Relaxed structures: P42/mnm ZnF2(110) on P42/mnm GeO2(100)

3 cells of ZnF2(110) on 5 of GeO2(100), with [1-11] along [012]; the film is strained by +3.2% and −1.5% in the plane and −1.0% along its normal. The learned potential PET-MAD placed the film on the substrate, for up to three pairs of terminations. DFT then relaxed up to 6 Å on each side of the interface, with the rest of the substrate held and the rest of the film rigid, and the same atoms of each slab alone.

The strained slab of P42/mnm ZnF2(110) alone (72 F and 36 Zn atoms), relaxed in r2SCAN+rVV10:
108
Lattice="-5.7505 4.3996 0 -2.8753 -8.7991 0 0 0 32" pbc="T T F"
F -5.575 -5.209 6.548
F -2.699 -3.742 6.548
F -5.575 2.124 6.548
Zn -4.138 -4.473 7.639
Zn -1.263 -3.007 7.639
Zn -4.139 2.859 7.639
F -3.231 -6.32 7.69
F -7.922 -4.093 7.682
F -5.047 -2.627 7.682
F -2.172 -1.16 7.682
F -6.106 -0.454 7.689
F -3.231 1.012 7.69
Zn -7.014 -2.274 7.896
Zn -4.139 -0.807 7.896
Zn -1.263 0.659 7.896
F -5.578 -5.207 9.078
F -2.704 -3.74 9.078
F -5.579 2.127 9.078
F -7.013 -2.279 9.835
F -4.138 -0.813 9.835
F -1.263 0.654 9.835
Zn -2.701 -7.411 11.137
F -3.567 -5.633 11.091
Zn -5.577 -5.211 11.051
F -7.587 -4.789 11.096
Zn -2.701 -3.744 11.052
F -4.712 -3.323 11.098
F -1.836 -1.856 11.098
Zn -5.576 -1.545 11.137
Zn -2.701 -0.078 11.137
F -6.442 0.233 11.094
F -3.567 1.7 11.092
Zn -5.577 2.122 11.051
F -7.014 -2.278 12.374
F -4.139 -0.811 12.374
F -1.264 0.655 12.374
F -5.577 -5.213 13.074
F -2.701 -3.747 13.074
F -5.577 2.119 13.074
F -3.27 -6.258 14.363
Zn -4.141 -4.476 14.363
F -7.888 -4.163 14.362
Zn -1.266 -3.01 14.363
F -5.013 -2.696 14.362
Zn -7.017 -2.277 14.363
F -2.138 -1.23 14.362
Zn -4.141 -0.811 14.363
F -6.146 -0.392 14.363
Zn -1.266 0.656 14.363
F -3.27 1.074 14.363
Zn -4.141 2.856 14.363
F -5.577 -5.211 15.652
F -2.702 -3.744 15.652
F -5.577 2.122 15.652
F -7.014 -2.28 16.352
F -4.139 -0.814 16.352
F -1.264 0.652 16.352
Zn -2.703 -7.409 17.641
F -3.575 -5.629 17.64
Zn -5.579 -5.21 17.641
F -7.583 -4.792 17.641
Zn -2.704 -3.744 17.641
F -4.708 -3.325 17.641
F -1.833 -1.859 17.641
Zn -5.578 -1.543 17.641
Zn -2.703 -0.077 17.641
F -6.45 0.237 17.64
F -3.575 1.704 17.64
Zn -5.579 2.122 17.641
F -7.014 -2.278 18.93
F -4.139 -0.811 18.93
F -1.264 0.655 18.93
F -5.577 -5.213 19.63
F -2.701 -3.747 19.63
F -5.577 2.119 19.63
F -3.274 -6.26 20.905
Zn -4.139 -4.479 20.872
F -7.882 -4.167 20.907
Zn -1.264 -3.013 20.872
F -5.007 -2.7 20.907
F -2.131 -1.233 20.907
F -6.149 -0.394 20.905
F -3.274 1.073 20.905
Zn -4.139 2.853 20.872
Zn -7.016 -2.279 20.953
Zn -4.141 -0.813 20.953
Zn -1.265 0.654 20.953
F -5.577 -5.21 22.172
F -2.701 -3.744 22.172
F -5.577 2.122 22.172
F -7.016 -2.275 22.928
F -4.141 -0.808 22.928
F -1.265 0.658 22.928
Zn -5.575 -5.205 24.121
Zn -2.7 -3.739 24.121
Zn -5.575 2.127 24.121
F -3.611 -5.558 24.328
F -7.54 -4.855 24.319
F -4.665 -3.389 24.319
F -1.79 -1.922 24.319
F -6.486 0.308 24.328
F -3.611 1.775 24.328
Zn -2.7 -7.407 24.366
Zn -5.575 -1.541 24.366
Zn -2.7 -0.074 24.366
F -7.013 -2.277 25.463
F -4.137 -0.81 25.463
F -1.262 0.656 25.463
